Relaxed point defects in MgBi2Te4 (C2/m)

Each is one defect in a periodic cell, named by the atoms that it adds and removes. Nearby atoms may have rearranged, and its site needn't be the most stable one. Unless it was free, the lattice is the bulk crystal's, which may come from another functional.

Mg in place of one Bi atom (Bi17Mg10Te36, charge +1), relaxed in r2SCAN+rVV10:
63
Lattice="-7.1742 6.5137 -0.0069 -7.1742 -6.5137 -0.0069 -5.7271 0 22.3669" pbc="T T T"
Te -12.472 0.042 1.05
Te -5.224 2.274 1.01
Te -5.325 -2.108 1.109
Bi -10.534 -2.141 1.893
Bi -3.312 0.002 1.867
Bi -10.603 2.226 1.958
Te -8.252 4.413 2.766
Te -8.259 -4.237 2.91
Te -8.281 0.247 3.474
Mg -6.255 2.346 3.634
Mg -13.66 0.047 3.773
Mg -6.458 -2.233 4.13
Te -11.769 -2.17 4.716
Te -4.548 -0.064 4.663
Te -11.78 2.104 4.736
Bi -9.562 4.355 5.461
Bi -9.491 -4.398 5.668
Mg -9.984 -0.329 5.937
Te -7.875 1.67 5.939
Te -14.767 -0.087 6.45
Te -7.839 -2.163 6.674
Te -11.076 4.342 8.448
Te -11.14 -4.327 8.485
Te -11.111 0.069 8.502
Bi -5.924 -0.019 9.133
Bi -13.182 2.271 9.091
Bi -13.109 -2.091 9.169
Te -15.238 0.004 10.448
Te -8.066 2.17 10.419
Te -8.064 -2.165 10.487
Mg -10.046 -4.343 11.145
Mg -10.029 4.331 11.135
Mg -10.026 0.038 11.175
Te -12.018 2.188 11.818
Te -11.983 -2.145 11.871
Te -4.82 -0.008 11.851
Bi -6.946 -2.204 13.209
Bi -14.127 0 13.181
Bi -6.941 2.154 13.162
Te -8.98 -4.355 13.821
Te -8.952 0.005 13.832
Te -8.956 4.326 13.803
Te -12.399 -2.166 15.818
Te -5.227 0.015 15.82
Te -12.428 2.173 15.841
Bi -10.509 -4.34 16.743
Bi -10.525 0.002 16.732
Bi -10.526 4.341 16.711
Te -8.271 -2.153 17.735
Te -15.429 0.007 17.704
Te -8.229 2.193 17.652
Mg -13.552 -2.151 18.502
Mg -6.378 0.001 18.498
Mg -13.582 2.185 18.538
Te -11.782 -4.327 19.476
Te -11.769 0.017 19.486
Te -11.768 4.349 19.456
Bi -16.678 0.025 20.438
Bi -9.457 2.195 20.358
Bi -9.516 -2.155 20.485
Te -14.764 -2.144 21.342
Te -7.584 0.022 21.318
Te -14.767 2.177 21.356

Mg in place of one Bi atom (Bi35Mg19Te72, charge -1), relaxed in r2SCAN+rVV10:
126
Lattice="0 13.0273 0 14.3484 0 0.0138 5.7271 0 -22.3669" pbc="T T T"
Te 14.746 2.166 -21.282
Te 7.598 4.319 -21.305
Te 14.753 6.505 -21.301
Te 7.599 8.697 -21.304
Te 14.746 10.851 -21.28
Te 7.604 13.021 -21.317
Bi 16.661 0.001 -20.417
Bi 9.55 2.138 -20.404
Bi 16.677 4.345 -20.412
Bi 9.485 6.513 -20.423
Bi 16.676 8.685 -20.414
Bi 9.548 10.89 -20.4
Te 18.965 2.163 -19.468
Te 11.796 4.335 -19.47
Te 18.972 6.502 -19.466
Te 11.795 8.676 -19.459
Te 18.965 10.846 -19.472
Te 11.71 13.019 -19.385
Mg 6.468 4.3 -18.49
Mg 13.586 6.512 -18.496
Mg 6.467 8.721 -18.492
Mg 6.435 13.026 -18.515
Mg 13.511 2.138 -18.435
Mg 13.508 10.886 -18.423
Te 8.34 2.107 -17.652
Te 15.44 4.328 -17.658
Te 8.256 6.512 -17.684
Te 15.439 8.698 -17.661
Te 15.437 13.025 -17.654
Te 8.338 10.917 -17.641
Mg 10.499 0 -16.754
Bi 17.714 2.179 -16.737
Bi 10.565 4.32 -16.723
Bi 17.72 6.518 -16.742
Bi 10.564 8.715 -16.713
Bi 17.717 10.858 -16.74
Te 5.27 -0.001 -15.84
Te 12.314 2.082 -15.802
Te 5.272 4.338 -15.826
Te 12.45 6.51 -15.825
Te 5.278 8.686 -15.832
Te 12.312 10.94 -15.784
Te 9.022 0.011 -13.962
Te 16.147 2.17 -13.83
Te 8.972 4.356 -13.837
Te 16.134 6.521 -13.831
Te 8.972 8.679 -13.831
Te 16.147 10.864 -13.828
Bi 14.115 0.003 -13.223
Bi 6.984 2.151 -13.247
Bi 14.114 4.333 -13.24
Bi 6.937 6.517 -13.204
Bi 14.112 8.706 -13.231
Bi 6.987 10.888 -13.245
Te 4.827 0.007 -11.889
Te 12.006 2.182 -11.885
Te 4.822 4.345 -11.887
Te 11.992 6.519 -11.88
Te 4.827 8.699 -11.89
Te 12.005 10.858 -11.882
Mg 10.032 0.004 -11.251
Mg 17.198 2.173 -11.164
Mg 10.029 4.344 -11.173
Mg 17.2 6.516 -11.17
Mg 10.03 8.685 -11.169
Mg 17.2 10.858 -11.163
Te 8.066 2.151 -10.508
Te 15.214 4.336 -10.495
Te 8.049 6.509 -10.478
Te 15.219 8.683 -10.489
Te 8.07 10.875 -10.507
Te 15.223 13.024 -10.483
Bi 5.931 0 -9.166
Bi 13.097 2.164 -9.154
Bi 5.922 4.339 -9.165
Bi 13.108 6.512 -9.16
Bi 5.921 8.687 -9.163
Bi 13.096 10.861 -9.151
Te 3.908 2.165 -8.514
Te 11.086 4.343 -8.51
Te 3.917 6.512 -8.512
Te 11.086 8.68 -8.506
Te 3.91 10.859 -8.512
Te 11.063 13.024 -8.541
Te 14.792 0 -6.474
Te 7.633 2.171 -6.497
Te 14.803 4.344 -6.485
Te 7.631 6.516 -6.492
Te 14.799 8.683 -6.48
Te 7.632 10.856 -6.495
Bi 2.354 2.166 -5.583
Bi 9.536 4.337 -5.58
Bi 2.357 6.51 -5.571
Bi 9.537 8.682 -5.579
Bi 2.353 10.85 -5.58
Bi 9.543 13.022 -5.591
Te 4.624 0 -4.642
Te 11.795 2.173 -4.611
Te 4.617 4.34 -4.635
Te 11.797 6.515 -4.62
Te 4.616 8.688 -4.634
Te 11.795 10.856 -4.612
Mg 13.657 0.003 -3.782
Mg 6.486 2.174 -3.808
Mg 13.665 4.345 -3.791
Mg 6.477 6.515 -3.806
Mg 13.665 8.688 -3.788
Mg 6.483 10.856 -3.805
Te 8.297 0.008 -2.853
Te 1.123 2.181 -2.845
Te 8.295 4.356 -2.844
Te 1.121 6.524 -2.841
Te 8.295 8.691 -2.845
Te 1.121 10.869 -2.843
Bi 3.419 0.001 -1.863
Bi 10.579 6.513 -1.851
Bi 10.566 2.175 -1.836
Bi 3.414 4.339 -1.847
Bi 3.412 8.689 -1.846
Bi 10.565 10.854 -1.836
Te 12.49 0.007 -0.975
Te 5.346 2.178 -1.008
Te 12.501 4.349 -0.981
Te 5.338 6.521 -1
Te 12.498 8.691 -0.982
Te 5.34 10.862 -1.003
